Relaxed structures from a DFT study of Cl substituting for Co at the coincidence interface of CoAl(110) with Si-terminated 3C-SiC(111)

They can include metastable forms and reference structures, such as a clean host or a free molecule. Learned potentials proposed many of the starting structures, and made any amorphous part.

A slab (Al56C44ClCo55Si44, net moment 3.8 μB), relaxed in r2SCAN with the first 38 atoms held:
200
Lattice="0 7.9847 0 -11.2921 0 0 0 0 35.11" pbc="T T F"
Si -11.187 0.045 14.008
Si -6.07 1.523 14.032
Si -9.134 2.209 14.029
Si -0.865 2.932 14.034
Si -3.974 3.649 14.024
Si -7.078 4.422 14.046
Si -10.122 5.13 14.016
Si -8.123 7.303 14.042
Si -2.944 0.818 14.053
Si -1.914 5.816 14.061
Si -5.025 6.6 14.153
C -10.834 1.752 14.62
C -8.781 3.946 14.565
C -4.68 0.401 14.7
C -7.77 1.037 14.666
C -2.584 2.525 14.655
C -5.688 3.203 14.692
C -0.515 4.695 14.684
C -6.773 6.158 14.713
C -9.86 6.859 14.686
C -1.639 7.537 14.672
C -3.655 5.357 14.825
Co -10.761 5.861 16.419
Co -2.365 6.054 16.444
Co -5.13 1.89 16.463
Al -9.284 3.845 16.522
Al -6.524 7.85 16.493
Al -9.372 7.861 16.482
Al -0.927 0.012 16.556
Co -7.895 1.794 16.568
Co -10.766 1.88 16.614
Co -2.351 2.011 16.609
Al -6.412 3.842 16.59
Al -0.85 3.897 16.56
Al -3.637 3.96 16.584
Co -7.697 5.817 16.551
Co -5.023 5.9 16.621
Al -3.747 7.962 16.569
Si -2.928 0.619 6.514
Si -5.999 1.348 6.52
Si -9.077 2.068 6.508
Si -0.87 2.793 6.502
Si -3.948 3.526 6.508
Si -7.023 4.25 6.508
Si -10.111 4.974 6.499
Si -1.896 5.708 6.505
Si -4.977 6.436 6.509
Si -8.056 7.156 6.509
Si -11.141 7.879 6.505
C -4.642 0.169 7.134
C -7.717 0.893 7.125
C -10.799 1.618 7.109
C -2.589 2.346 7.112
C -5.664 3.075 7.122
C -8.746 3.798 7.106
C -0.539 4.52 7.105
C -3.615 5.254 7.112
C -6.695 5.977 7.115
C -9.778 6.698 7.107
C -1.566 7.429 7.122
Si -4.649 0.193 9.03
Si -7.725 0.918 9.022
Si -10.808 1.645 9.006
Si -2.596 2.373 9.009
Si -5.671 3.102 9.019
Si -8.752 3.823 9.004
Si -0.544 4.545 9.002
Si -3.621 5.279 9.014
Si -6.699 6.001 9.015
Si -9.785 6.723 9.007
Si -1.575 7.454 9.019
C -9.448 0.458 9.627
C -1.235 1.193 9.629
C -4.311 1.918 9.64
C -7.388 2.644 9.632
C -10.47 3.367 9.62
C -2.261 4.094 9.628
C -5.335 4.826 9.645
C -8.417 5.543 9.629
C -0.215 6.265 9.628
C -3.29 6.996 9.658
C -6.364 7.716 9.656
Si -9.457 0.485 11.515
Si -1.238 1.219 11.519
Si -4.317 1.936 11.529
Si -7.396 2.664 11.522
Si -10.47 3.388 11.512
Si -2.259 4.11 11.518
Si -5.337 4.851 11.542
Si -8.424 5.565 11.52
Si -0.22 6.284 11.518
Si -3.295 7.017 11.558
Si -6.37 7.739 11.554
C -11.182 0.021 12.125
C -6.035 1.481 12.146
C -9.109 2.202 12.125
C -0.894 2.944 12.133
C -3.977 3.663 12.147
C -10.143 5.116 12.128
C -2.951 0.763 12.156
C -7.049 4.39 12.152
C -1.941 5.821 12.166
C -5.005 6.56 12.222
C -8.101 7.285 12.154
Al -9.323 1.876 18.53
Al -6.497 1.878 18.536
Co -10.736 3.902 18.526
Co -7.899 3.865 18.519
Al -9.324 5.871 18.473
Al -0.865 5.915 18.485
Co -7.919 7.843 18.525
Co -10.74 7.87 18.529
Co -5.12 7.891 18.542
Co -2.288 7.928 18.541
Al -3.71 1.912 18.557
Al -0.867 1.917 18.557
Co -5.06 3.891 18.566
Co -2.268 3.93 18.558
Al -6.483 5.871 18.589
Al -3.666 5.921 18.578
Co -10.733 1.899 20.542
Co -7.921 1.894 20.542
Al -9.325 3.891 20.529
Al -6.502 3.888 20.549
Al -0.851 3.904 20.538
Co -10.735 5.89 20.515
Co -7.92 5.874 20.54
Co -2.262 5.905 20.54
Al -9.325 7.877 20.526
Al -6.513 7.881 20.545
Al -0.855 7.891 20.533
Co -5.099 1.898 20.554
Co -2.266 1.904 20.557
Al -3.675 3.901 20.56
Co -5.089 5.892 20.568
Al -3.687 7.895 20.55
Al -9.325 1.898 22.546
Al -0.855 1.899 22.547
Co -10.733 3.897 22.533
Co -7.916 3.893 22.547
Co -2.267 3.898 22.542
Al -9.328 5.888 22.542
Al -0.852 5.893 22.539
Co -10.735 7.885 22.53
Co -7.918 7.885 22.537
Co -5.095 7.89 22.549
Co -2.267 7.885 22.54
Al -6.506 1.897 22.561
Al -3.682 1.899 22.56
Co -5.094 3.891 22.553
Al -6.509 5.888 22.551
Al -3.676 5.893 22.552
Co -10.734 1.899 24.534
Co -2.273 1.899 24.544
Al -0.855 3.896 24.536
Co -10.738 5.89 24.538
Co -7.92 5.893 24.549
Co -5.092 5.891 24.54
Co -2.263 5.89 24.536
Al -9.327 7.886 24.546
Al -6.507 7.888 24.548
Al -3.676 7.889 24.548
Al -0.857 7.886 24.538
Co -7.913 1.896 24.555
Co -5.09 1.899 24.58
Al -9.321 3.895 24.553
Al -6.507 3.893 24.556
Al -3.68 3.894 24.554
Co -10.74 3.894 26.509
Co -5.102 3.917 26.547
Co -2.264 3.884 26.512
Co -10.742 7.887 26.514
Co -7.904 7.9 26.54
Co -5.096 7.867 26.525
Co -2.27 7.901 26.516
Al -9.329 1.895 26.576
Al -6.487 1.897 26.598
Al -3.706 1.901 26.635
Al -0.846 1.899 26.551
Co -7.894 3.88 26.574
Al -9.335 5.893 26.573
Al -6.516 5.893 26.562
Al -3.654 5.894 26.567
Al -0.863 5.892 26.576
Co -10.732 1.899 28.542
Co -2.193 1.899 28.523
Al -6.498 7.803 28.53
Al -9.365 3.909 28.57
Al -3.647 3.872 28.556
Al -0.856 3.903 28.602
Al -6.483 3.975 28.596
Co -10.753 5.883 28.56
Co -7.947 5.903 28.569
Co -5.048 5.905 28.57
Co -2.274 5.896 28.569
Al -9.377 7.86 28.598
Al -3.665 7.927 28.574
Al -0.856 7.878 28.601
Co -7.976 1.837 28.654
Cl -6.41 2.322 30.238

A slab (Al56C44ClCo55Si44, net moment 3.7 μB), relaxed in r2SCAN with the first 38 atoms held:
200
Lattice="0 7.9847 0 -11.2921 0 0 0 0 35.11" pbc="T T F"
Si -11.187 0.045 14.008
Si -6.07 1.523 14.032
Si -9.134 2.209 14.029
Si -0.865 2.932 14.034
Si -3.974 3.649 14.024
Si -7.078 4.422 14.046
Si -10.122 5.13 14.016
Si -8.123 7.303 14.042
Si -2.944 0.818 14.053
Si -1.914 5.816 14.061
Si -5.025 6.6 14.153
C -10.834 1.752 14.62
C -8.781 3.946 14.565
C -4.68 0.401 14.7
C -7.77 1.037 14.666
C -2.584 2.525 14.655
C -5.688 3.203 14.692
C -0.515 4.695 14.684
C -6.773 6.158 14.713
C -9.86 6.859 14.686
C -1.639 7.537 14.672
C -3.655 5.357 14.825
Co -10.761 5.861 16.419
Co -2.365 6.054 16.444
Co -5.13 1.89 16.463
Al -9.284 3.845 16.522
Al -6.524 7.85 16.493
Al -9.372 7.861 16.482
Al -0.927 0.012 16.556
Co -7.895 1.794 16.568
Co -10.766 1.88 16.614
Co -2.351 2.011 16.609
Al -6.412 3.842 16.59
Al -0.85 3.897 16.56
Al -3.637 3.96 16.584
Co -7.697 5.817 16.551
Co -5.023 5.9 16.621
Al -3.747 7.962 16.569
Si -2.928 0.619 6.514
Si -5.999 1.348 6.52
Si -9.077 2.068 6.508
Si -0.87 2.793 6.502
Si -3.948 3.526 6.508
Si -7.023 4.25 6.508
Si -10.111 4.974 6.5
Si -1.896 5.708 6.505
Si -4.977 6.436 6.509
Si -8.056 7.156 6.509
Si -11.141 7.879 6.505
C -4.642 0.17 7.134
C -7.717 0.893 7.125
C -10.799 1.618 7.109
C -2.589 2.346 7.112
C -5.664 3.075 7.122
C -8.746 3.798 7.106
C -0.539 4.52 7.105
C -3.616 5.254 7.112
C -6.695 5.977 7.115
C -9.778 6.698 7.107
C -1.566 7.429 7.122
Si -4.649 0.193 9.03
Si -7.725 0.918 9.022
Si -10.808 1.645 9.006
Si -2.596 2.373 9.009
Si -5.671 3.102 9.019
Si -8.752 3.823 9.004
Si -0.544 4.545 9.002
Si -3.621 5.279 9.014
Si -6.699 6.001 9.015
Si -9.785 6.723 9.007
Si -1.575 7.454 9.019
C -9.448 0.458 9.627
C -1.235 1.193 9.629
C -4.311 1.918 9.64
C -7.388 2.644 9.632
C -10.47 3.367 9.62
C -2.262 4.094 9.628
C -5.335 4.826 9.645
C -8.417 5.543 9.629
C -0.215 6.265 9.628
C -3.29 6.996 9.658
C -6.364 7.716 9.656
Si -9.457 0.485 11.515
Si -1.238 1.219 11.519
Si -4.317 1.936 11.529
Si -7.396 2.664 11.522
Si -10.47 3.388 11.512
Si -2.259 4.11 11.518
Si -5.337 4.851 11.542
Si -8.424 5.565 11.52
Si -0.22 6.284 11.518
Si -3.295 7.017 11.558
Si -6.37 7.739 11.554
C -11.182 0.021 12.125
C -6.035 1.481 12.146
C -9.109 2.201 12.125
C -0.894 2.944 12.133
C -3.977 3.663 12.147
C -10.143 5.116 12.128
C -2.952 0.763 12.156
C -7.049 4.39 12.152
C -1.941 5.821 12.166
C -5.005 6.56 12.222
C -8.101 7.285 12.154
Al -9.324 1.876 18.53
Al -6.497 1.878 18.536
Co -10.736 3.901 18.526
Co -7.899 3.865 18.52
Al -9.324 5.871 18.473
Al -0.866 5.914 18.485
Co -7.919 7.843 18.524
Co -10.74 7.869 18.53
Co -5.12 7.891 18.542
Co -2.287 7.928 18.541
Al -3.709 1.912 18.557
Al -0.867 1.916 18.557
Co -5.06 3.891 18.566
Co -2.268 3.93 18.558
Al -6.483 5.87 18.589
Al -3.666 5.921 18.578
Co -10.733 1.899 20.542
Co -7.921 1.892 20.542
Al -9.325 3.89 20.528
Al -6.503 3.887 20.548
Al -0.852 3.902 20.538
Co -10.735 5.888 20.515
Co -7.92 5.875 20.54
Co -2.262 5.904 20.54
Al -9.326 7.876 20.526
Al -6.512 7.88 20.546
Al -0.855 7.89 20.534
Co -5.099 1.897 20.555
Co -2.266 1.902 20.558
Al -3.674 3.9 20.56
Co -5.089 5.892 20.568
Al -3.687 7.894 20.551
Al -9.325 1.896 22.546
Al -0.855 1.896 22.547
Co -10.734 3.896 22.533
Co -7.917 3.892 22.543
Co -2.265 3.896 22.541
Al -9.328 5.887 22.542
Al -0.852 5.891 22.54
Co -10.734 7.883 22.53
Co -7.917 7.884 22.542
Co -2.268 7.883 22.541
Al -6.505 1.895 22.561
Al -3.682 1.896 22.561
Co -5.094 3.89 22.552
Al -6.508 5.888 22.551
Al -3.676 5.892 22.552
Co -5.095 7.889 22.551
Co -10.734 1.895 24.534
Co -2.273 1.895 24.545
Al -9.326 3.893 24.547
Al -6.507 3.891 24.549
Al -3.676 3.89 24.55
Al -0.856 3.893 24.54
Co -10.738 5.89 24.538
Co -7.92 5.89 24.549
Co -5.092 5.888 24.54
Co -2.263 5.887 24.537
Al -0.855 7.884 24.536
Co -7.913 1.895 24.555
Co -5.09 1.895 24.581
Al -9.323 7.885 24.553
Al -6.506 7.886 24.556
Al -3.68 7.885 24.553
Co -10.741 3.892 26.515
Co -7.904 3.88 26.539
Co -5.096 3.912 26.527
Co -2.27 3.877 26.518
Co -10.74 7.885 26.51
Co -5.102 7.861 26.547
Co -2.264 7.894 26.511
Al -9.328 1.898 26.576
Al -6.487 1.897 26.599
Al -3.706 1.893 26.636
Al -0.846 1.895 26.552
Al -9.335 5.888 26.573
Al -6.516 5.887 26.561
Al -3.654 5.885 26.567
Al -0.862 5.887 26.577
Co -7.894 7.9 26.574
Co -10.731 1.895 28.543
Co -2.194 1.895 28.524
Al -6.501 3.978 28.532
Al -9.375 3.919 28.597
Al -3.665 3.853 28.575
Al -0.855 3.9 28.602
Co -10.752 5.895 28.56
Co -7.947 5.878 28.564
Co -5.049 5.874 28.569
Co -2.274 5.882 28.569
Al -6.485 7.803 28.598
Al -9.363 7.869 28.574
Al -3.647 7.905 28.557
Al -0.855 7.876 28.602
Co -7.975 1.956 28.653
Cl -6.401 1.482 30.233
